Relaxed structures from a DFT study of Mo(CO)6 adsorbed on Mo(110) precovered with 9.1 NH per nm²

They can include metastable forms and reference structures, such as a clean host or a free molecule. Learned potentials proposed many of the starting structures, and made any amorphous part.

A slab (C6H16Mo101N16O6), relaxed in rev-vdW-DF2 with the first 50 atoms held:
145
Lattice="13.6343 0 0 -4.5448 12.8545 0 0 0 25" pbc="T T F"
Mo 0 0 6
Mo 2.727 0 6
Mo 5.454 0 6
Mo 8.181 0 6
Mo 10.907 0 6
Mo -0.909 2.571 6
Mo 1.818 2.571 6
Mo 4.545 2.571 6
Mo 7.272 2.571 6
Mo 9.998 2.571 6
Mo -1.818 5.142 6
Mo 0.909 5.142 6
Mo 3.636 5.142 6
Mo 6.363 5.142 6
Mo 9.089 5.142 6
Mo -2.727 7.713 6
Mo 0 7.713 6
Mo 2.727 7.713 6
Mo 5.454 7.713 6
Mo 8.181 7.713 6
Mo -3.636 10.284 6
Mo -0.909 10.284 6
Mo 1.818 10.284 6
Mo 4.545 10.284 6
Mo 7.272 10.284 6
Mo 0.909 1.286 8.226
Mo 3.636 1.286 8.226
Mo 6.363 1.286 8.226
Mo 9.089 1.286 8.226
Mo 11.816 1.286 8.226
Mo 0 3.856 8.226
Mo 2.727 3.856 8.226
Mo 5.454 3.856 8.226
Mo 8.181 3.856 8.226
Mo 10.907 3.856 8.226
Mo -0.909 6.427 8.226
Mo 1.818 6.427 8.226
Mo 4.545 6.427 8.226
Mo 7.272 6.427 8.226
Mo 9.999 6.427 8.226
Mo -1.818 8.998 8.226
Mo 0.909 8.998 8.226
Mo 3.636 8.998 8.226
Mo 6.363 8.998 8.226
Mo 9.089 8.998 8.226
Mo -2.727 11.569 8.226
Mo 0 11.569 8.226
Mo 2.727 11.569 8.226
Mo 5.454 11.569 8.226
Mo 8.181 11.569 8.226
Mo 2.768 0.012 10.431
Mo 1.773 2.564 10.389
Mo 7.237 2.569 10.439
Mo 9.043 5.133 10.424
Mo 3.581 5.167 10.418
Mo -3.542 10.293 10.433
Mo -0.794 10.279 10.398
Mo 1.91 10.298 10.442
Mo 4.635 10.299 10.445
Mo 7.352 10.277 10.441
Mo 9.087 12.832 10.413
Mo 5.474 0.003 10.48
Mo 8.2 0.014 10.467
Mo 4.523 2.568 10.486
Mo 9.982 2.572 10.464
Mo 12.721 2.554 10.452
Mo 0.849 5.145 10.523
Mo 6.299 5.108 10.451
Mo 11.776 5.114 10.52
Mo -2.68 7.698 10.467
Mo 0.034 7.668 10.486
Mo 2.741 7.705 10.464
Mo 5.464 7.699 10.458
Mo 8.202 7.675 10.46
Mo 6.387 12.849 10.45
Mo 0.905 1.088 12.59
Mo 2.703 3.845 12.578
Mo 10.777 3.817 12.645
Mo 6.928 6.444 12.622
Mo -1.407 9.029 12.611
Mo -2.522 11.405 12.607
Mo 9.016 1.189 12.667
Mo 3.523 1.257 12.677
Mo 8.065 3.782 12.72
Mo 5.416 3.965 12.719
Mo 9.652 6.307 12.718
Mo 4.195 6.43 12.708
Mo 6.826 9.044 12.687
Mo 9.515 8.964 12.65
Mo 1.313 9.092 12.678
Mo 4.064 9.062 12.662
Mo 0.079 11.626 12.719
Mo 11.779 1.237 12.751
Mo 6.275 1.332 12.784
Mo -1.288 6.376 12.824
Mo 5.639 11.544 12.763
Mo 8.387 11.494 12.75
Mo 2.867 11.555 12.754
Mo -0.035 3.637 12.905
Mo 1.387 6.376 12.909
N -2.704 7.734 13.693
N 8.221 7.674 13.746
N 2.744 7.788 13.726
N 5.495 7.754 13.684
N -0.005 7.87 13.74
N 13.159 0.303 13.938
N 4.818 0.423 13.984
N 7.621 0.385 13.972
N 10.347 0.387 13.98
C 1.597 2.592 14.038
N 11.99 2.894 14.003
N 6.658 2.985 14.025
N 9.423 4.67 14.012
N 4.213 10.639 13.995
N 6.98 10.608 14.016
N 9.815 10.569 13.973
N 1.403 10.687 13.99
C 3.573 4.745 14.188
O 2.096 1.373 14.347
C -0.114 5.223 14.311
O 4.732 5.217 14.507
H -2.649 7.731 14.723
H 5.487 7.676 14.713
O -1.151 5.772 14.848
H 8.18 7.676 14.776
H 2.782 7.844 14.753
H -0.082 7.85 14.77
H 13.352 0.359 14.945
H 4.8 0.401 15.01
H 7.724 0.363 14.993
H 10.347 0.367 15.005
H 11.937 2.888 15.027
H 9.446 4.639 15.038
H 4.259 10.617 15.02
H 7.002 10.613 15.043
H 9.869 10.572 14.998
H 1.451 10.689 15.016
H 6.647 2.969 15.052
Mo 1.688 4.383 15.258
C 2.163 6.048 16.268
C 2.953 3.285 16.377
C 0.315 3.929 16.673
O 2.498 7.021 16.819
O 3.684 2.63 16.99
O -0.448 3.655 17.501

A slab (C6H16Mo101N16O6), relaxed in rev-vdW-DF2 with the first 50 atoms held:
145
Lattice="13.6343 0 0 -4.5448 12.8545 0 0 0 25" pbc="T T F"
Mo 0 0 6
Mo 2.727 0 6
Mo 5.454 0 6
Mo 8.181 0 6
Mo 10.907 0 6
Mo -0.909 2.571 6
Mo 1.818 2.571 6
Mo 4.545 2.571 6
Mo 7.272 2.571 6
Mo 9.998 2.571 6
Mo -1.818 5.142 6
Mo 0.909 5.142 6
Mo 3.636 5.142 6
Mo 6.363 5.142 6
Mo 9.089 5.142 6
Mo -2.727 7.713 6
Mo 0 7.713 6
Mo 2.727 7.713 6
Mo 5.454 7.713 6
Mo 8.181 7.713 6
Mo -3.636 10.284 6
Mo -0.909 10.284 6
Mo 1.818 10.284 6
Mo 4.545 10.284 6
Mo 7.272 10.284 6
Mo 0.909 1.286 8.226
Mo 3.636 1.286 8.226
Mo 6.363 1.286 8.226
Mo 9.089 1.286 8.226
Mo 11.816 1.286 8.226
Mo 0 3.856 8.226
Mo 2.727 3.856 8.226
Mo 5.454 3.856 8.226
Mo 8.181 3.856 8.226
Mo 10.907 3.856 8.226
Mo -0.909 6.427 8.226
Mo 1.818 6.427 8.226
Mo 4.545 6.427 8.226
Mo 7.272 6.427 8.226
Mo 9.999 6.427 8.226
Mo -1.818 8.998 8.226
Mo 0.909 8.998 8.226
Mo 3.636 8.998 8.226
Mo 6.363 8.998 8.226
Mo 9.089 8.998 8.226
Mo -2.727 11.569 8.226
Mo 0 11.569 8.226
Mo 2.727 11.569 8.226
Mo 5.454 11.569 8.226
Mo 8.181 11.569 8.226
Mo 2.77 0.009 10.447
Mo 1.779 2.559 10.38
Mo 7.243 2.573 10.437
Mo 9.05 5.137 10.429
Mo 3.595 5.162 10.408
Mo -2.686 7.692 10.443
Mo 2.757 7.685 10.445
Mo -3.553 10.289 10.429
Mo -0.81 10.292 10.422
Mo 4.623 10.291 10.449
Mo 7.346 10.283 10.436
Mo 9.083 12.844 10.41
Mo 5.48 0.005 10.46
Mo 8.194 0.01 10.469
Mo 10.925 0.002 10.451
Mo 4.531 2.561 10.483
Mo 9.984 2.581 10.467
Mo 12.716 2.566 10.459
Mo 0.86 5.113 10.477
Mo 6.308 5.111 10.457
Mo 11.786 5.139 10.542
Mo 0.048 7.655 10.486
Mo 5.476 7.7 10.455
Mo 8.207 7.679 10.462
Mo 1.89 10.269 10.479
Mo 0.874 1.133 12.592
Mo 2.709 3.796 12.57
Mo 6.969 6.442 12.625
Mo 3.532 1.243 12.669
Mo 9.005 1.197 12.667
Mo 8.077 3.795 12.723
Mo 10.8 3.849 12.653
Mo 5.434 3.953 12.709
Mo 9.697 6.339 12.711
Mo 4.234 6.412 12.708
Mo 1.246 8.968 12.656
Mo 4.054 9.029 12.659
Mo 6.822 9.039 12.677
Mo 9.538 8.988 12.662
Mo -1.393 9.081 12.653
Mo -2.62 11.448 12.663
Mo 8.331 11.521 12.736
Mo 6.264 1.297 12.785
Mo 11.753 1.264 12.753
Mo 1.536 6.208 12.806
Mo -1.167 6.511 12.794
Mo 2.851 11.527 12.754
Mo 5.606 11.539 12.759
Mo 0.106 11.604 12.782
Mo -0.033 3.647 12.879
N 8.247 7.691 13.739
N -2.654 7.761 13.721
N 2.672 7.757 13.72
N 5.498 7.757 13.694
N 13.127 0.329 13.932
N 4.824 0.427 14.016
N 7.62 0.357 13.965
N 10.328 0.389 13.977
C 1.628 2.583 14.026
N 12.019 2.943 14.015
N 6.667 2.966 14.011
N 9.447 4.688 14.012
N -1.281 10.645 13.988
N 1.439 10.576 13.96
N 4.195 10.607 13.989
N 6.939 10.604 14.002
N 9.666 10.591 13.978
C 3.593 4.732 14.183
C 0.135 5.592 14.327
O 2.081 1.343 14.352
O 4.769 5.184 14.492
H 5.49 7.688 14.723
H 2.715 7.78 14.748
O -0.976 5.995 14.825
H -2.627 7.732 14.751
H 8.207 7.691 14.769
H 13.327 0.372 14.938
H 7.734 0.328 14.984
H 10.329 0.357 15.002
H 4.757 0.458 15.041
H 11.967 2.893 15.038
H 6.637 2.953 15.037
H 9.463 4.663 15.038
H 1.499 10.521 14.983
H -1.304 10.603 15.013
H 4.249 10.574 15.014
H 6.989 10.608 15.027
H 9.753 10.614 15.001
Mo 1.729 4.384 15.246
C 2.864 3.183 16.398
C 2.321 5.954 16.355
C 0.238 3.95 16.542
O 3.515 2.473 17.04
O 2.737 6.858 16.958
O -0.615 3.684 17.281

A slab (C6H16Mo101N16O6), relaxed in rev-vdW-DF2 with the first 50 atoms held:
145
Lattice="13.6343 0 0 -4.5448 12.8545 0 0 0 25" pbc="T T F"
Mo 0 0 6
Mo 2.727 0 6
Mo 5.454 0 6
Mo 8.181 0 6
Mo 10.907 0 6
Mo -0.909 2.571 6
Mo 1.818 2.571 6
Mo 4.545 2.571 6
Mo 7.272 2.571 6
Mo 9.998 2.571 6
Mo -1.818 5.142 6
Mo 0.909 5.142 6
Mo 3.636 5.142 6
Mo 6.363 5.142 6
Mo 9.089 5.142 6
Mo -2.727 7.713 6
Mo 0 7.713 6
Mo 2.727 7.713 6
Mo 5.454 7.713 6
Mo 8.181 7.713 6
Mo -3.636 10.284 6
Mo -0.909 10.284 6
Mo 1.818 10.284 6
Mo 4.545 10.284 6
Mo 7.272 10.284 6
Mo 0.909 1.286 8.226
Mo 3.636 1.286 8.226
Mo 6.363 1.286 8.226
Mo 9.089 1.286 8.226
Mo 11.816 1.286 8.226
Mo 0 3.856 8.226
Mo 2.727 3.856 8.226
Mo 5.454 3.856 8.226
Mo 8.181 3.856 8.226
Mo 10.907 3.856 8.226
Mo -0.909 6.427 8.226
Mo 1.818 6.427 8.226
Mo 4.545 6.427 8.226
Mo 7.272 6.427 8.226
Mo 9.999 6.427 8.226
Mo -1.818 8.998 8.226
Mo 0.909 8.998 8.226
Mo 3.636 8.998 8.226
Mo 6.363 8.998 8.226
Mo 9.089 8.998 8.226
Mo -2.727 11.569 8.226
Mo 0 11.569 8.226
Mo 2.727 11.569 8.226
Mo 5.454 11.569 8.226
Mo 8.181 11.569 8.226
Mo 1.779 2.567 10.396
Mo 7.241 2.566 10.43
Mo 12.726 2.556 10.449
Mo 6.313 5.091 10.419
Mo 9.059 5.123 10.419
Mo 3.594 5.183 10.418
Mo 2.742 7.716 10.438
Mo 5.469 7.705 10.43
Mo -3.559 10.262 10.447
Mo -0.811 10.281 10.441
Mo 1.896 10.313 10.438
Mo 4.628 10.315 10.422
Mo 6.388 12.849 10.443
Mo 9.085 12.824 10.42
Mo 2.761 0.003 10.457
Mo 5.467 0.016 10.459
Mo 8.196 0.027 10.456
Mo 4.522 2.564 10.478
Mo 9.989 2.574 10.464
Mo 0.863 5.147 10.527
Mo 11.79 5.118 10.533
Mo -2.688 7.676 10.466
Mo 0.034 7.673 10.496
Mo 8.202 7.662 10.453
Mo 7.338 10.245 10.467
Mo 7.045 6.335 12.549
Mo 0.888 1.102 12.61
Mo 10.803 3.819 12.643
Mo 2.758 3.87 12.578
Mo 4.359 6.538 12.616
Mo 4.027 9.124 12.618
Mo 9.009 1.198 12.664
Mo 3.523 1.262 12.672
Mo 8.089 3.756 12.723
Mo 5.431 3.966 12.708
Mo 9.692 6.291 12.725
Mo 9.472 8.94 12.673
Mo -1.386 9.029 12.678
Mo 6.675 8.951 12.66
Mo 1.362 9.064 12.675
Mo -2.634 11.409 12.669
Mo 8.311 11.481 12.745
Mo 2.845 11.573 12.744
Mo 11.772 1.242 12.75
Mo 6.248 1.321 12.782
Mo 0.094 11.601 12.781
Mo 5.609 11.56 12.752
Mo -0.002 3.657 12.891
Mo -1.264 6.406 12.852
Mo 1.462 6.393 12.903
N -2.724 7.743 13.743
N 2.861 7.779 13.72
N 8.105 7.674 13.751
N 0.054 7.857 13.77
N 13.133 0.294 13.937
N 4.81 0.44 14.007
N 7.614 0.392 13.966
N 10.334 0.393 13.981
C 1.698 2.585 14.015
N 12.018 2.904 13.994
N 6.657 2.985 14.015
N 9.445 4.643 14.018
N 6.9 10.532 13.967
N 9.643 10.547 13.982
N -1.287 10.641 13.99
N 4.193 10.647 13.982
N 1.454 10.663 13.997
C 3.661 4.896 14.104
C -0.073 5.201 14.32
O 2.116 1.345 14.36
O 4.828 5.362 14.45
H 2.902 7.827 14.746
H 8.081 7.637 14.78
H -2.692 7.726 14.774
H 0 7.843 14.801
H 13.323 0.329 14.945
O -1.092 5.763 14.864
H 7.708 0.366 14.988
H 10.326 0.373 15.007
H 4.752 0.464 15.032
H 11.963 2.904 15.019
H 6.619 2.971 15.041
H 9.463 4.624 15.044
H 6.959 10.507 14.991
H -1.3 10.598 15.015
H 1.502 10.635 15.022
H 4.235 10.604 15.007
H 9.738 10.561 15.004
Mo 1.786 4.407 15.214
C 3.193 3.459 16.306
C 1.993 6.112 16.252
C 0.453 3.709 16.555
O 2.101 7.125 16.821
O 4.01 2.888 16.896
O -0.297 3.274 17.325

A slab (C6H16Mo101N16O6), relaxed in rev-vdW-DF2 with the first 50 atoms held:
145
Lattice="13.6343 0 0 -4.5448 12.8545 0 0 0 25" pbc="T T F"
Mo 0 0 6
Mo 2.727 0 6
Mo 5.454 0 6
Mo 8.181 0 6
Mo 10.907 0 6
Mo -0.909 2.571 6
Mo 1.818 2.571 6
Mo 4.545 2.571 6
Mo 7.272 2.571 6
Mo 9.998 2.571 6
Mo -1.818 5.142 6
Mo 0.909 5.142 6
Mo 3.636 5.142 6
Mo 6.363 5.142 6
Mo 9.089 5.142 6
Mo -2.727 7.713 6
Mo 0 7.713 6
Mo 2.727 7.713 6
Mo 5.454 7.713 6
Mo 8.181 7.713 6
Mo -3.636 10.284 6
Mo -0.909 10.284 6
Mo 1.818 10.284 6
Mo 4.545 10.284 6
Mo 7.272 10.284 6
Mo 0.909 1.286 8.226
Mo 3.636 1.286 8.226
Mo 6.363 1.286 8.226
Mo 9.089 1.286 8.226
Mo 11.816 1.286 8.226
Mo 0 3.856 8.226
Mo 2.727 3.856 8.226
Mo 5.454 3.856 8.226
Mo 8.181 3.856 8.226
Mo 10.907 3.856 8.226
Mo -0.909 6.427 8.226
Mo 1.818 6.427 8.226
Mo 4.545 6.427 8.226
Mo 7.272 6.427 8.226
Mo 9.999 6.427 8.226
Mo -1.818 8.998 8.226
Mo 0.909 8.998 8.226
Mo 3.636 8.998 8.226
Mo 6.363 8.998 8.226
Mo 9.089 8.998 8.226
Mo -2.727 11.569 8.226
Mo 0 11.569 8.226
Mo 2.727 11.569 8.226
Mo 5.454 11.569 8.226
Mo 8.181 11.569 8.226
Mo 2.777 0.005 10.449
Mo 12.723 2.547 10.441
Mo 1.778 2.558 10.383
Mo 9.039 5.141 10.404
Mo 3.578 5.161 10.415
Mo -3.542 10.282 10.431
Mo -0.798 10.28 10.433
Mo 1.906 10.302 10.441
Mo 4.632 10.298 10.442
Mo 7.351 10.28 10.434
Mo 9.091 12.836 10.409
Mo 6.386 12.853 10.447
Mo 5.487 0.018 10.461
Mo 8.209 0.022 10.463
Mo 4.529 2.563 10.483
Mo 7.254 2.589 10.465
Mo 9.995 2.579 10.459
Mo 0.852 5.137 10.522
Mo 6.291 5.12 10.452
Mo 11.786 5.105 10.539
Mo -2.685 7.662 10.477
Mo 0.035 7.658 10.5
Mo 2.747 7.7 10.465
Mo 5.471 7.702 10.452
Mo 8.206 7.676 10.457
Mo 0.894 1.125 12.596
Mo 2.69 3.802 12.58
Mo 8.083 3.787 12.647
Mo 10.706 3.84 12.6
Mo 6.992 6.406 12.637
Mo 3.54 1.241 12.679
Mo 9.019 1.201 12.683
Mo 11.767 1.255 12.738
Mo 5.393 3.945 12.698
Mo 4.229 6.412 12.7
Mo 9.671 6.354 12.697
Mo -1.351 9.034 12.681
Mo 1.38 9.03 12.676
Mo 4.103 9.039 12.665
Mo 6.839 9.03 12.678
Mo 9.538 9.002 12.662
Mo -2.588 11.434 12.665
Mo 2.88 11.534 12.749
Mo 8.348 11.518 12.733
Mo 6.267 1.274 12.77
Mo 5.631 11.549 12.754
Mo 0.128 11.583 12.782
Mo -0.068 3.668 12.88
Mo 1.424 6.348 12.89
Mo -1.294 6.394 12.861
N 2.789 7.746 13.732
N 5.531 7.724 13.685
N 8.247 7.695 13.739
N -2.705 7.752 13.729
N 0.048 7.836 13.772
N 13.136 0.33 13.928
N 4.832 0.42 14.014
N 7.633 0.365 13.969
N 10.348 0.384 13.978
C 1.667 2.531 14.041
N 11.932 2.933 13.957
N 6.684 2.984 13.955
N -1.256 10.639 13.994
N 1.488 10.629 13.994
N 4.231 10.62 13.988
N 6.957 10.601 13.997
N 9.688 10.591 13.974
C 3.557 4.746 14.182
C -0.138 5.17 14.346
O 2.123 1.298 14.364
O 4.722 5.205 14.499
H 5.513 7.649 14.714
H -2.714 7.72 14.759
H 8.216 7.702 14.769
H 0 7.827 14.803
H 2.815 7.787 14.76
H 13.318 0.371 14.938
O -1.136 5.76 14.888
H 7.726 0.328 14.99
H 4.775 0.436 15.039
H 10.356 0.369 15.004
H 11.86 2.941 14.98
H 6.712 2.96 14.98
H -1.286 10.608 15.02
H 1.531 10.596 15.02
H 4.28 10.601 15.013
H 7.002 10.607 15.023
H 9.774 10.594 14.997
Mo 1.694 4.331 15.247
C 1.901 6.049 16.268
C 3.059 3.389 16.393
C 0.343 3.631 16.582
O 2.03 7.069 16.821
O 3.853 2.83 17.024
O -0.403 3.186 17.349

A slab (H16Mo100N16), relaxed in rev-vdW-DF2 with the first 50 atoms held:
132
Lattice="13.6343 0 0 -4.5448 12.8545 0 0 0 25" pbc="T T F"
Mo 0 0 6
Mo 2.727 0 6
Mo 5.454 0 6
Mo 8.181 0 6
Mo 10.907 0 6
Mo -0.909 2.571 6
Mo 1.818 2.571 6
Mo 4.545 2.571 6
Mo 7.272 2.571 6
Mo 9.998 2.571 6
Mo -1.818 5.142 6
Mo 0.909 5.142 6
Mo 3.636 5.142 6
Mo 6.363 5.142 6
Mo 9.089 5.142 6
Mo -2.727 7.713 6
Mo 0 7.713 6
Mo 2.727 7.713 6
Mo 5.454 7.713 6
Mo 8.181 7.713 6
Mo -3.636 10.284 6
Mo -0.909 10.284 6
Mo 1.818 10.284 6
Mo 4.545 10.284 6
Mo 7.272 10.284 6
Mo 0.909 1.286 8.226
Mo 3.636 1.286 8.226
Mo 6.363 1.286 8.226
Mo 9.089 1.286 8.226
Mo 11.816 1.286 8.226
Mo 0 3.856 8.226
Mo 2.727 3.856 8.226
Mo 5.454 3.856 8.226
Mo 8.181 3.856 8.226
Mo 10.907 3.856 8.226
Mo -0.909 6.427 8.226
Mo 1.818 6.427 8.226
Mo 4.545 6.427 8.226
Mo 7.272 6.427 8.226
Mo 9.999 6.427 8.226
Mo -1.818 8.998 8.226
Mo 0.909 8.998 8.226
Mo 3.636 8.998 8.226
Mo 6.363 8.998 8.226
Mo 9.089 8.998 8.226
Mo -2.727 11.569 8.226
Mo 0 11.569 8.226
Mo 2.727 11.569 8.226
Mo 5.454 11.569 8.226
Mo 8.181 11.569 8.226
Mo 2.772 0.016 10.45
Mo 1.8 2.584 10.417
Mo 7.255 2.563 10.432
Mo 0.863 5.115 10.4
Mo 3.565 5.129 10.43
Mo 9.042 5.134 10.44
Mo -2.712 7.716 10.426
Mo -0.82 10.297 10.442
Mo 0.03 0.02 10.459
Mo 8.208 0.004 10.479
Mo 10.942 0.002 10.465
Mo -0.909 2.573 10.462
Mo 4.53 2.553 10.465
Mo 9.99 2.575 10.473
Mo 6.303 5.103 10.458
Mo 11.76 5.147 10.49
Mo 0.012 7.676 10.465
Mo 2.748 7.678 10.452
Mo 5.472 7.673 10.468
Mo 8.212 7.682 10.464
Mo -3.553 10.301 10.454
Mo 1.895 10.264 10.479
Mo 4.626 10.274 10.464
Mo 7.351 10.283 10.451
Mo 0.953 12.847 10.452
Mo 0.927 1.173 12.646
Mo 3.518 1.31 12.617
Mo 2.609 3.802 12.574
Mo 10.81 3.848 12.649
Mo 5.299 3.888 12.621
Mo 1.619 6.26 12.636
Mo -1.035 6.468 12.595
Mo 9.019 1.192 12.681
Mo -0.072 3.759 12.662
Mo 8.058 3.784 12.716
Mo 9.729 6.314 12.709
Mo 4.248 6.362 12.698
Mo 6.941 6.401 12.666
Mo 1.239 8.973 12.671
Mo 4.053 8.998 12.691
Mo 6.832 9.003 12.698
Mo 9.571 8.96 12.688
Mo -1.385 9.087 12.678
Mo -2.614 11.502 12.702
Mo 11.776 1.233 12.766
Mo 6.271 1.3 12.765
Mo 2.863 11.522 12.765
Mo 5.617 11.519 12.777
Mo 8.339 11.502 12.757
Mo 0.116 11.618 12.766
N -2.534 7.636 13.723
N 5.5 7.707 13.747
N 8.272 7.65 13.746
N 2.666 7.704 13.754
N 12.154 2.986 13.947
N 13.204 0.342 13.969
N 7.614 0.367 13.973
N 10.344 0.38 13.998
N 4.781 0.451 13.982
N 6.59 3.041 13.977
N 9.457 4.667 14.008
N 1.439 10.583 13.963
N 4.2 10.59 14.008
N 6.954 10.582 14.019
N 9.684 10.576 13.994
N -1.27 10.656 13.998
H -2.544 7.644 14.753
H 2.663 7.687 14.783
H 5.493 7.713 14.777
H 8.232 7.658 14.777
H 7.723 0.335 14.993
H 10.331 0.328 15.023
H 13.287 0.29 14.99
H 4.764 0.459 15.008
H 12.232 2.92 14.968
H 6.562 2.986 15.002
H 9.455 4.632 15.035
H 1.492 10.543 14.988
H -1.267 10.643 15.024
H 4.253 10.577 15.034
H 6.999 10.582 15.045
H 9.778 10.601 15.016
